Relaxed structures from a DFT study of Mg in place of Zr at the 180° domain wall on (010) in polar orthorhombic (Pca21) ZrO2

They can include metastable forms and reference structures, such as a clean host or a free molecule. Learned potentials proposed many of the starting structures, and made any amorphous part.

The defect with the wall at one place (MgO112Zr55, charge -2), relaxed in r2SCAN+rVV10:
168
Lattice="5.0826 5.2714 0 -5.0826 5.2714 0 0.0007 0.0002 35.3542" pbc="T T T"
O -1.306 1.381 0.23
O -3.847 6.522 0.23
O 1.235 6.524 0.23
O -1.306 6.653 0.229
Zr 0.001 2.807 1.146
Zr -2.541 5.097 1.146
Zr 2.542 5.097 1.146
Zr 0 8.08 1.146
O -3.19 3.311 2.144
O 1.893 3.311 2.144
O -0.648 4.595 2.143
O -0.648 9.866 2.144
O -0.628 1.963 2.907
O -3.169 5.944 2.908
O 1.914 5.944 2.907
O -0.628 7.234 2.907
Zr 0.031 0.17 3.862
Zr 0.03 5.441 3.862
Zr -2.511 7.738 3.862
Zr 2.572 7.738 3.862
O -1.24 3.87 4.844
O -3.781 4.039 4.844
O 1.302 4.039 4.844
O -1.24 9.141 4.844
O 1.306 1.404 5.252
O -1.235 6.505 5.252
O 3.847 6.505 5.252
O 1.306 6.676 5.252
Zr 0.029 2.806 6.219
Zr -2.513 5.105 6.22
Zr 2.57 5.105 6.22
Zr 0.029 8.077 6.219
O -3.174 3.313 7.188
O 1.909 3.313 7.188
O -0.632 4.598 7.188
O -0.632 9.87 7.188
O -0.648 1.964 7.952
O -3.189 5.947 7.952
O 1.893 5.947 7.952
O -0.648 7.236 7.952
Zr -0.002 0.177 8.935
Zr -0.002 5.449 8.936
Zr -2.544 7.736 8.936
Zr 2.539 7.736 8.936
O 1.233 3.894 9.866
O -1.308 4.02 9.865
O 3.774 4.02 9.865
O 1.233 9.166 9.866
O 1.265 1.377 10.304
O -1.276 6.537 10.304
O 3.806 6.537 10.304
O 1.265 6.649 10.303
Zr -0.034 2.814 11.273
Zr -2.576 5.1 11.274
Zr 2.507 5.1 11.273
Zr -0.034 8.087 11.273
O -1.927 3.311 12.22
O 3.155 3.311 12.219
O 0.615 4.604 12.22
O 0.613 9.877 12.22
O 0.615 1.958 12.979
O -1.925 5.96 12.978
O 3.157 5.959 12.979
O 0.617 7.229 12.978
Zr -0.052 0.168 13.991
Zr -0.051 5.441 13.988
Zr -2.593 7.749 13.989
Zr 2.491 7.748 13.99
O 1.201 3.865 14.929
O -1.34 4.055 14.926
O 3.741 4.054 14.928
O 1.201 9.134 14.925
O -1.312 1.415 15.324
O -3.852 6.504 15.321
O 1.23 6.502 15.322
O -1.311 6.687 15.321
Zr -0.048 2.81 16.356
Zr -2.587 5.114 16.352
Zr 2.489 5.112 16.359
Zr -0.046 8.074 16.357
O -1.899 3.331 17.294
O 3.188 3.332 17.296
O 0.641 4.591 17.301
O 0.643 9.862 17.286
O 0.679 1.936 18.003
O -1.863 5.984 18.004
O 3.219 5.984 18.011
O 0.679 7.206 18.01
Zr -0.02 0.168 19.054
Zr -0.034 5.44 19.087
Zr -2.557 7.752 19.07
Zr 2.522 7.755 19.069
O 1.224 3.861 19.981
O -1.331 4.058 19.991
O 3.773 4.058 19.978
O 1.222 9.138 19.962
O -1.277 1.41 20.384
O -3.821 6.505 20.363
O 1.259 6.521 20.393
O -1.284 6.69 20.378
Zr -0.005 2.786 21.438
Zr 2.524 5.116 21.418
Zr -0.023 8.121 21.442
Zr -2.612 5.098 21.45
O 3.18 3.312 22.329
O -4.404 4.575 22.341
O 0.65 4.604 22.329
O -1.86 3.319 22.359
O 0.722 1.956 23.074
O -1.818 5.961 23.091
O 3.127 5.969 23.084
O 0.661 7.234 23.122
Mg -0.097 0.201 24.014
Zr 0.034 5.442 24.081
Zr -2.541 7.71 24.094
Zr 2.568 7.724 24.101
O 1.296 3.896 25.033
O -1.229 4.024 25.045
O 3.845 3.997 25.038
O 1.345 9.085 25.126
O -1.271 1.404 25.477
O 1.282 6.484 25.467
O -3.77 6.569 25.52
O -1.242 6.638 25.459
Zr 2.613 5.093 26.35
Zr 0.031 2.778 26.375
Zr -2.562 5.105 26.358
Zr 0.018 8.089 26.359
O -1.818 3.344 27.444
O -4.386 4.574 27.445
O 0.733 4.56 27.422
O -1.828 8.606 27.431
O 0.671 7.219 28.149
O 0.658 1.956 28.181
O -1.88 5.954 28.151
O 3.217 5.952 28.153
Zr -0.023 0.167 29.097
Zr -0.021 5.428 29.056
Zr -2.562 7.737 29.082
Zr 2.521 7.737 29.072
O 1.26 3.861 30.124
O -1.28 4.042 30.125
O 3.798 4.039 30.125
O 1.26 9.132 30.124
O -1.321 1.409 30.525
O -3.858 6.494 30.532
O 1.218 6.487 30.516
O -1.32 6.682 30.519
Zr -0.028 2.8 31.444
Zr -2.565 5.103 31.444
Zr 2.508 5.106 31.444
Zr -0.027 8.064 31.442
O -1.904 3.317 32.47
O 3.177 3.316 32.468
O 0.636 4.584 32.471
O 0.636 9.854 32.468
O 0.622 1.965 33.231
O -1.917 5.939 33.229
O 3.163 5.938 33.23
O 0.625 7.233 33.227
Zr -0.027 0.172 34.158
Zr -0.027 5.445 34.162
Zr -2.569 7.731 34.16
Zr 2.515 7.73 34.161
O -1.273 3.899 35.146
O -3.814 4.005 35.145
O 1.269 4.006 35.146
O -1.273 9.17 35.145

The defect with the wall at one place (MgO112Zr55, charge -2), relaxed in r2SCAN+rVV10:
168
Lattice="5.0826 5.2714 0 -5.0826 5.2714 0 0.0007 0.0002 35.3542" pbc="T T T"
O -1.202 1.376 0.212
O -3.744 6.536 0.212
O 1.339 6.536 0.212
O -1.203 6.647 0.212
Zr 0.097 2.813 1.181
Zr -2.445 5.099 1.181
Zr 2.638 5.099 1.182
Zr 0.097 8.085 1.181
O -3.092 3.31 2.127
O 1.99 3.31 2.127
O -0.551 4.604 2.127
O -0.55 9.876 2.127
O -0.553 1.957 2.888
O -3.094 5.957 2.887
O 1.988 5.959 2.887
O -0.554 7.228 2.886
Zr 0.113 0.167 3.899
Zr 0.112 5.44 3.896
Zr -2.43 7.747 3.898
Zr 2.654 7.748 3.898
O -1.139 3.864 4.837
O -3.678 4.053 4.836
O 1.402 4.054 4.834
O -1.139 9.133 4.833
O -1.169 1.231 5.229
O -1.168 6.501 5.23
O -3.71 6.686 5.232
O 1.372 6.686 5.229
Zr 0.11 2.809 6.264
Zr -2.427 5.111 6.267
Zr 2.649 5.113 6.26
Zr 0.108 8.073 6.265
O -3.127 3.331 7.204
O 1.961 3.33 7.203
O -0.579 4.589 7.21
O -0.582 9.86 7.194
O -0.617 1.934 7.911
O -3.156 5.984 7.919
O 1.925 5.984 7.912
O -0.617 7.205 7.918
Zr 0.081 0.166 8.963
Zr 0.096 5.439 8.996
Zr -2.46 7.754 8.978
Zr 2.619 7.751 8.978
O -1.161 3.86 9.89
O -3.71 4.058 9.887
O 1.394 4.058 9.9
O -1.159 9.136 9.871
O 1.339 1.409 10.292
O -1.197 6.519 10.302
O 3.884 6.503 10.271
O 1.346 6.69 10.286
Zr 0.068 2.785 11.347
Zr -2.461 5.115 11.327
Zr 2.676 5.097 11.36
Zr 0.086 8.12 11.35
O -3.119 3.311 12.239
O -0.59 4.603 12.239
O 1.92 3.319 12.269
O -0.618 9.845 12.25
O -0.66 1.955 12.982
O -3.067 5.969 12.992
O 1.879 5.961 12.999
O -0.6 7.233 13.03
Mg 0.159 0.2 13.923
Zr 0.029 5.441 13.99
Zr -2.505 7.723 14.011
Zr 2.603 7.71 14.004
O -1.234 3.894 14.942
O -3.783 3.995 14.948
O 1.291 4.023 14.955
O -1.283 9.085 15.034
O 1.334 1.403 15.386
O -1.22 6.483 15.375
O 1.304 6.637 15.368
O 3.833 6.567 15.427
Zr 0.031 2.776 16.284
Zr -2.552 5.091 16.26
Zr 2.624 5.104 16.266
Zr 0.044 8.089 16.268
O -3.191 3.333 17.34
O -0.668 4.559 17.33
O 1.883 3.342 17.353
O -0.633 9.845 17.352
O -0.596 1.954 18.088
O -3.155 5.95 18.062
O 1.942 5.953 18.06
O -0.609 7.217 18.058
Zr 0.085 0.165 19.006
Zr 0.084 5.428 18.964
Zr -2.458 7.736 18.981
Zr 2.625 7.736 18.992
O -1.198 3.86 20.033
O -3.736 4.037 20.033
O 1.342 4.04 20.034
O -1.198 9.131 20.033
O -1.162 1.221 20.442
O -1.156 6.486 20.426
O -3.699 6.678 20.434
O 1.383 6.68 20.428
Zr 0.09 2.799 21.353
Zr -2.446 5.104 21.353
Zr 2.627 5.102 21.353
Zr 0.09 8.063 21.351
O -3.113 3.315 22.377
O 1.968 3.316 22.379
O -0.572 4.583 22.38
O -0.573 9.853 22.377
O -0.558 1.964 23.141
O -3.1 5.936 23.139
O 1.98 5.938 23.138
O -0.561 7.233 23.137
Zr 0.09 0.171 24.067
Zr 0.09 5.443 24.071
Zr -2.452 7.729 24.07
Zr 2.632 7.73 24.069
O -3.746 3.898 25.054
O 1.336 3.898 25.054
O -1.205 4.004 25.054
O -1.205 9.275 25.053
O -1.173 1.25 25.493
O -1.173 6.522 25.493
O -3.714 6.651 25.493
O 1.368 6.652 25.493
Zr 0.061 2.806 26.409
Zr -2.48 5.096 26.409
Zr 2.604 5.096 26.409
Zr 0.062 8.079 26.409
O -1.831 3.31 27.406
O -4.373 4.594 27.406
O 0.71 4.594 27.406
O -1.831 8.582 27.406
O 0.69 1.962 28.171
O -1.852 5.943 28.171
O 3.231 5.943 28.171
O 0.69 7.234 28.171
Zr 0.032 0.169 29.125
Zr 0.032 5.44 29.125
Zr -2.509 7.737 29.125
Zr 2.573 7.737 29.126
O 1.302 3.869 30.107
O -1.239 4.038 30.106
O 3.843 4.038 30.107
O 1.302 9.141 30.107
O -1.243 1.403 30.515
O -3.785 6.504 30.515
O 1.298 6.504 30.515
O -1.243 6.675 30.515
Zr 0.034 2.805 31.482
Zr -2.507 5.104 31.482
Zr 2.575 5.104 31.482
Zr 0.034 8.076 31.482
O -1.847 3.312 32.45
O -4.389 4.597 32.45
O 0.694 4.597 32.451
O -1.847 8.583 32.451
O 0.71 1.964 33.215
O -1.832 5.946 33.215
O 3.251 5.946 33.215
O 0.71 7.235 33.215
Zr 0.065 0.176 34.198
Zr 0.065 5.448 34.198
Zr -2.476 7.735 34.198
Zr 2.606 7.734 34.198
O -1.171 3.893 35.128
O -3.712 4.019 35.127
O 1.371 4.019 35.128
O -1.17 9.165 35.128

The defect with the wall at one place (MgO112Zr55, charge -2), relaxed in r2SCAN+rVV10:
168
Lattice="5.0826 5.2714 0 -5.0826 5.2714 0 0.0007 0.0002 35.3542" pbc="T T T"
O -1.297 1.378 0.224
O -3.839 6.528 0.224
O 1.244 6.528 0.224
O -1.297 6.649 0.224
Zr 0.006 2.81 1.166
Zr -2.535 5.096 1.166
Zr 2.547 5.096 1.166
Zr 0.006 8.081 1.166
O -3.182 3.308 2.137
O 1.901 3.308 2.137
O -0.64 4.599 2.137
O -0.64 9.871 2.137
O -0.631 1.959 2.901
O -3.172 5.949 2.901
O 1.91 5.949 2.901
O -0.631 7.231 2.901
Zr 0.029 0.169 3.882
Zr 0.029 5.44 3.882
Zr -2.512 7.74 3.882
Zr 2.57 7.74 3.882
O -1.232 3.868 4.837
O -3.774 4.042 4.837
O 1.309 4.041 4.837
O -1.232 9.14 4.837
O 1.298 1.403 5.245
O -1.243 6.507 5.245
O 3.839 6.507 5.245
O 1.298 6.675 5.245
Zr 0.029 2.807 6.239
Zr -2.512 5.104 6.24
Zr 2.571 5.104 6.239
Zr 0.03 8.079 6.239
O -3.171 3.309 7.181
O 1.91 3.31 7.182
O -0.63 4.603 7.181
O -0.63 9.874 7.182
O -0.658 1.96 7.946
O -3.199 5.952 7.945
O 1.883 5.952 7.945
O -0.658 7.232 7.944
Zr -0.009 0.176 8.958
Zr -0.008 5.448 8.954
Zr -2.55 7.739 8.956
Zr 2.533 7.737 8.956
O 1.223 3.893 9.861
O -1.318 4.025 9.857
O 3.763 4.024 9.859
O 1.223 9.161 9.857
O 1.256 1.375 10.298
O -1.285 6.542 10.298
O 3.796 6.541 10.302
O 1.256 6.644 10.299
Zr -0.038 2.82 11.296
Zr -2.579 5.101 11.292
Zr 2.499 5.1 11.298
Zr -0.038 8.083 11.296
O -1.934 3.307 12.211
O 3.153 3.308 12.213
O 0.606 4.61 12.219
O 0.608 9.882 12.204
O 0.627 1.956 12.973
O -1.914 5.962 12.973
O 3.169 5.961 12.981
O 0.628 7.225 12.979
Zr -0.031 0.17 13.998
Zr -0.046 5.443 14.031
Zr -2.568 7.746 14.013
Zr 2.51 7.75 14.013
O 1.219 3.869 14.916
O -1.336 4.047 14.926
O 3.768 4.047 14.912
O 1.217 9.146 14.896
O -1.284 1.402 15.331
O -3.829 6.509 15.31
O 1.252 6.526 15.34
O -1.292 6.682 15.326
Zr -0.01 2.785 16.377
Zr -2.616 5.096 16.389
Zr 2.518 5.113 16.355
Zr -0.028 8.121 16.381
O -1.869 3.316 17.296
O 3.171 3.309 17.265
O 0.64 4.605 17.264
O 0.67 9.847 17.277
O 0.712 1.958 18.017
O -1.826 5.957 18.033
O 3.113 5.964 18.026
O 0.65 7.237 18.065
Mg -0.104 0.201 18.953
Zr 0.031 5.442 19.02
Zr -2.545 7.708 19.034
Zr 2.564 7.723 19.041
O 1.294 3.895 19.972
O -1.231 4.023 19.985
O 3.843 3.994 19.978
O 1.344 9.084 20.065
O -1.273 1.403 20.415
O 1.281 6.483 20.407
O -1.243 6.636 20.399
O -3.771 6.568 20.459
Zr 0.03 2.776 21.314
Zr -2.562 5.104 21.297
Zr 2.613 5.092 21.289
Zr 0.018 8.087 21.299
O -1.813 3.345 22.386
O -4.381 4.571 22.386
O 0.737 4.556 22.364
O -1.823 8.607 22.374
O 0.661 1.954 23.118
O -1.877 5.954 23.088
O 3.221 5.952 23.09
O 0.674 7.217 23.087
Zr -0.023 0.164 24.035
Zr -0.022 5.426 23.994
Zr -2.562 7.737 24.021
Zr 2.521 7.737 24.011
O 1.263 3.853 25.073
O -1.277 4.047 25.074
O 3.801 4.044 25.073
O 1.263 9.124 25.073
O -1.32 1.417 25.46
O -3.858 6.483 25.468
O 1.219 6.475 25.451
O -1.32 6.69 25.454
Zr -0.021 2.793 26.388
Zr -2.558 5.106 26.389
Zr 2.515 5.109 26.388
Zr -0.021 8.058 26.386
O -1.86 3.337 27.44
O 0.68 4.561 27.441
O -1.861 8.607 27.439
O 0.681 9.832 27.439
O 0.652 1.941 28.15
O -1.886 5.96 28.148
O 3.194 5.958 28.148
O 0.656 7.21 28.145
Zr -0.04 0.159 29.099
Zr -0.04 5.432 29.103
Zr -2.582 7.741 29.101
Zr 2.501 7.74 29.102
O 1.233 3.858 30.124
O -1.308 4.044 30.123
O 3.774 4.044 30.123
O 1.233 9.128 30.123
O -1.33 1.41 30.517
O -3.872 6.491 30.516
O 1.211 6.492 30.517
O -1.33 6.681 30.516
Zr -0.045 2.797 31.467
Zr -2.587 5.104 31.467
Zr 2.497 5.104 31.467
Zr -0.045 8.07 31.467
O -1.921 3.314 32.465
O 3.162 3.314 32.465
O 0.62 4.589 32.465
O 0.62 9.86 32.465
O 0.625 1.961 33.224
O -1.917 5.942 33.224
O 3.166 5.942 33.224
O 0.625 7.233 33.224
Zr -0.025 0.173 34.183
Zr -0.024 5.445 34.182
Zr -2.566 7.731 34.183
Zr 2.517 7.731 34.183
O -1.265 3.895 35.14
O -3.806 4.01 35.14
O 1.276 4.01 35.14
O -1.265 9.167 35.14

The defect with the wall at one place (MgO112Zr55, charge -2), relaxed in r2SCAN+rVV10:
168
Lattice="5.0826 5.2714 0 -5.0826 5.2714 0 0.0007 0.0002 35.3542" pbc="T T T"
O -1.289 1.378 0.223
O -3.831 6.528 0.223
O 1.252 6.528 0.223
O -1.289 6.649 0.223
Zr 0.015 2.81 1.165
Zr -2.526 5.096 1.166
Zr 2.556 5.097 1.166
Zr 0.015 8.081 1.165
O -3.174 3.31 2.14
O 1.908 3.31 2.14
O -0.633 4.597 2.14
O -0.633 9.868 2.14
O -0.62 1.957 2.899
O -3.161 5.95 2.899
O 1.922 5.95 2.899
O -0.62 7.229 2.899
Zr 0.047 0.166 3.881
Zr 0.047 5.437 3.881
Zr -2.494 7.742 3.881
Zr 2.588 7.742 3.881
O -1.213 3.861 4.846
O -3.754 4.047 4.846
O 1.329 4.047 4.846
O -1.213 9.133 4.846
O 1.316 1.411 5.241
O -1.225 6.497 5.241
O 3.858 6.497 5.241
O 1.316 6.683 5.241
Zr 0.046 2.801 6.245
Zr -2.496 5.108 6.246
Zr 2.587 5.108 6.245
Zr 0.046 8.073 6.245
O -3.184 3.327 7.212
O 1.897 3.328 7.212
O -0.644 4.582 7.212
O -0.644 9.854 7.212
O -0.661 1.936 7.925
O -3.202 5.975 7.925
O 1.881 5.975 7.926
O -0.66 7.207 7.925
Zr 0.036 0.163 8.96
Zr 0.037 5.434 8.957
Zr -2.505 7.748 8.959
Zr 2.579 7.747 8.96
O -1.209 3.858 9.897
O -3.752 4.053 9.894
O 1.33 4.055 9.897
O -1.212 9.129 9.895
O 1.301 1.41 10.29
O -1.239 6.502 10.291
O 3.843 6.503 10.293
O 1.302 6.679 10.294
Zr 0.046 2.81 11.325
Zr -2.496 5.103 11.322
Zr 2.582 5.106 11.328
Zr 0.042 8.077 11.322
O -3.162 3.305 12.236
O 1.923 3.308 12.238
O -0.623 4.603 12.248
O -0.62 9.875 12.236
O -0.666 1.953 12.999
O -3.208 5.963 12.99
O 1.88 5.955 13.011
O -0.661 7.222 12.998
Zr -0.005 0.177 14.028
Zr -2.539 7.735 14.039
Zr 2.536 7.741 14.037
Zr -0.016 5.446 14.056
O 1.226 3.886 14.914
O -1.325 4.021 14.923
O 3.774 4.023 14.908
O 1.227 9.166 14.89
O 1.256 1.366 15.347
O -1.295 6.54 15.363
O 3.801 6.542 15.368
O 1.253 6.658 15.377
Zr -0.019 2.788 16.385
Zr -2.609 5.087 16.384
Zr 2.504 5.102 16.36
Zr -0.032 8.136 16.386
O 3.13 3.29 17.246
O 0.591 4.625 17.242
O -1.918 3.295 17.275
O 0.629 9.871 17.254
O 0.655 1.981 18.053
O -1.876 5.938 18.06
O 3.044 5.941 18.057
O 0.598 7.258 18.093
Mg -0.13 0.201 18.952
Zr 0.016 5.449 19.024
Zr -2.564 7.704 19.04
Zr 2.546 7.722 19.05
O 1.281 3.907 19.969
O -1.243 4.018 19.98
O 3.828 3.987 19.973
O 1.33 9.094 20.061
O -1.281 1.399 20.417
O 1.27 6.493 20.416
O -1.253 6.632 20.405
O -3.776 6.579 20.474
Zr 0.019 2.78 21.314
Zr -2.571 5.105 21.298
Zr 2.602 5.093 21.288
Zr 0.007 8.091 21.299
O -1.827 3.346 22.383
O -4.394 4.574 22.384
O 0.724 4.56 22.362
O -1.836 8.609 22.372
O 0.647 1.959 23.122
O -1.889 5.954 23.091
O 3.209 5.952 23.091
O 0.662 7.221 23.09
Zr -0.031 0.167 24.035
Zr -0.029 5.429 23.995
Zr -2.57 7.738 24.021
Zr 2.513 7.737 24.012
O 1.257 3.856 25.072
O -1.282 4.048 25.072
O 3.796 4.045 25.072
O 1.258 9.126 25.072
O -1.326 1.418 25.461
O -3.863 6.485 25.468
O 1.213 6.478 25.452
O -1.325 6.691 25.455
Zr -0.025 2.795 26.387
Zr -2.562 5.108 26.388
Zr 2.511 5.111 26.388
Zr -0.025 8.06 26.386
O -1.862 3.339 27.439
O 3.219 3.338 27.438
O 0.678 4.562 27.44
O 0.679 9.833 27.438
O 0.651 1.943 28.149
O -1.887 5.961 28.147
O 3.193 5.959 28.148
O 0.655 7.212 28.145
Zr -0.04 0.161 29.099
Zr -0.04 5.433 29.102
Zr -2.582 7.742 29.1
Zr 2.501 7.741 29.101
O 1.235 3.859 30.123
O -1.307 4.045 30.123
O 3.776 4.045 30.122
O 1.235 9.129 30.122
O -1.329 1.411 30.516
O -3.87 6.492 30.516
O 1.212 6.493 30.516
O -1.329 6.683 30.515
Zr -0.042 2.798 31.466
Zr -2.584 5.106 31.466
Zr 2.499 5.105 31.466
Zr -0.043 8.07 31.466
O -1.916 3.315 32.465
O 3.167 3.316 32.465
O 0.625 4.589 32.465
O 0.625 9.86 32.465
O 0.631 1.962 33.223
O -1.911 5.943 33.223
O 3.172 5.943 33.224
O 0.631 7.234 33.223
Zr -0.018 0.174 34.182
Zr -0.017 5.445 34.182
Zr -2.559 7.731 34.182
Zr 2.524 7.731 34.182
O -1.257 3.895 35.14
O -3.798 4.011 35.14
O 1.284 4.011 35.14
O -1.257 9.166 35.14

The defect with the wall at one place (MgO112Zr55, charge -2), relaxed in r2SCAN+rVV10:
168
Lattice="5.0826 5.2714 0 -5.0826 5.2714 0 0.0007 0.0002 35.3542" pbc="T T T"
O -1.237 1.378 0.219
O -3.778 6.528 0.219
O 1.304 6.528 0.219
O -1.237 6.65 0.219
Zr 0.069 2.811 1.16
Zr -2.472 5.097 1.16
Zr 2.61 5.097 1.16
Zr 0.069 8.082 1.16
O -3.117 3.31 2.134
O 1.965 3.31 2.135
O -0.576 4.598 2.135
O -0.576 9.869 2.134
O -0.56 1.957 2.893
O -3.101 5.952 2.893
O 1.982 5.952 2.893
O -0.56 7.228 2.893
Zr 0.11 0.166 3.875
Zr 0.11 5.437 3.875
Zr -2.431 7.743 3.875
Zr 2.651 7.743 3.876
O -1.147 3.861 4.841
O -3.688 4.049 4.84
O 1.394 4.049 4.841
O -1.147 9.132 4.84
O -1.159 1.226 5.234
O -1.159 6.497 5.234
O -3.701 6.684 5.234
O 1.382 6.684 5.234
Zr 0.113 2.801 6.239
Zr -2.428 5.109 6.239
Zr 2.655 5.109 6.24
Zr 0.113 8.073 6.239
O -3.119 3.33 7.208
O 1.964 3.33 7.208
O -0.578 4.58 7.208
O -0.577 9.853 7.208
O -0.589 1.934 7.917
O -3.131 5.977 7.917
O 1.951 5.978 7.916
O -0.591 7.205 7.915
Zr 0.115 5.433 8.95
Zr 0.116 0.16 8.954
Zr -2.427 7.75 8.952
Zr 2.657 7.751 8.951
O -1.129 3.853 9.899
O -3.669 4.06 9.898
O 1.412 4.061 9.896
O -1.129 9.121 9.895
O -1.161 1.224 10.279
O -1.16 6.493 10.28
O -3.701 6.689 10.282
O 1.381 6.689 10.279
Zr 0.123 2.806 11.322
Zr -2.415 5.109 11.324
Zr 2.662 5.111 11.32
Zr 0.121 8.07 11.323
O -3.113 3.327 12.262
O 1.976 3.325 12.259
O -0.567 4.586 12.269
O -0.566 9.86 12.251
O -0.603 1.93 12.968
O -3.145 5.982 12.976
O 1.937 5.983 12.969
O -0.605 7.198 12.974
Zr 0.1 0.163 14.021
Zr -2.445 7.748 14.034
Zr 2.637 7.75 14.036
Zr 0.109 5.436 14.054
O -1.144 3.862 14.947
O 1.41 4.049 14.949
O -3.69 4.05 14.94
O -1.143 9.136 14.913
O -1.178 1.238 15.331
O 1.369 6.679 15.345
O -1.178 6.523 15.362
O -3.723 6.67 15.355
Zr 0.095 2.786 16.403
Zr -2.438 5.11 16.393
Zr 2.699 5.087 16.4
Zr 0.112 8.122 16.397
O -3.071 3.297 17.281
O 1.982 3.298 17.297
O -0.536 4.617 17.278
O -0.561 9.86 17.263
O -0.6 1.973 18.06
O 1.934 5.943 18.066
O -3.027 5.953 18.078
O -0.552 7.243 18.097
Mg 0.14 0.164 18.996
Zr 0.059 5.454 19.044
Zr -2.476 7.723 19.064
Zr 2.642 7.688 19.056
O 1.308 3.902 19.971
O -1.215 4.014 19.982
O 1.351 9.125 20.002
O -1.23 9.256 20.004
O -1.199 6.525 20.442
O 1.323 6.611 20.426
O -1.235 1.309 20.486
O -3.729 6.657 20.457
Zr 0.034 2.781 21.316
Zr -2.543 5.095 21.298
Zr 2.62 5.094 21.306
Zr 0.043 8.107 21.294
O 0.714 4.575 22.348
O -1.844 3.334 22.365
O -4.389 4.589 22.359
O -1.824 8.599 22.372
O 0.653 1.966 23.128
O -1.891 5.94 23.109
O 3.204 5.935 23.128
O 0.663 7.235 23.106
Zr -0.008 0.169 24.037
Zr -0.008 5.439 24
Zr -2.546 7.734 24.025
Zr 2.533 7.733 24.019
O 1.283 3.863 25.066
O -1.257 4.041 25.066
O 3.824 4.04 25.073
O 1.282 9.135 25.065
O -1.295 1.414 25.468
O -3.837 6.488 25.47
O 1.242 6.486 25.458
O -1.297 6.687 25.46
Zr 0.005 2.797 26.386
Zr -2.533 5.108 26.386
Zr 2.541 5.111 26.386
Zr 0.004 8.063 26.386
O -1.834 3.339 27.435
O -4.375 4.562 27.435
O 0.705 4.565 27.436
O -1.836 8.61 27.435
O 0.681 1.946 28.149
O -1.857 5.959 28.147
O 3.222 5.957 28.149
O 0.684 7.216 28.147
Zr -0.005 0.163 29.098
Zr -0.005 5.435 29.101
Zr -2.547 7.741 29.099
Zr 2.537 7.74 29.1
O 1.273 3.861 30.119
O -1.269 4.044 30.119
O 3.814 4.044 30.119
O 1.273 9.131 30.119
O -1.29 1.411 30.514
O -3.831 6.493 30.514
O 1.251 6.494 30.514
O -1.29 6.682 30.514
Zr -0.001 2.798 31.464
Zr -2.543 5.106 31.464
Zr 2.54 5.106 31.464
Zr -0.002 8.07 31.464
O -1.873 3.316 32.461
O -4.414 4.589 32.461
O 0.668 4.589 32.461
O -1.873 8.588 32.461
O 0.677 1.963 33.22
O -1.864 5.943 33.22
O 3.218 5.943 33.22
O 0.677 7.235 33.22
Zr 0.032 0.175 34.179
Zr 0.032 5.446 34.179
Zr -2.509 7.731 34.179
Zr 2.574 7.731 34.179
O -1.205 3.895 35.135
O -3.746 4.012 35.135
O 1.336 4.012 35.135
O -1.205 9.166 35.135
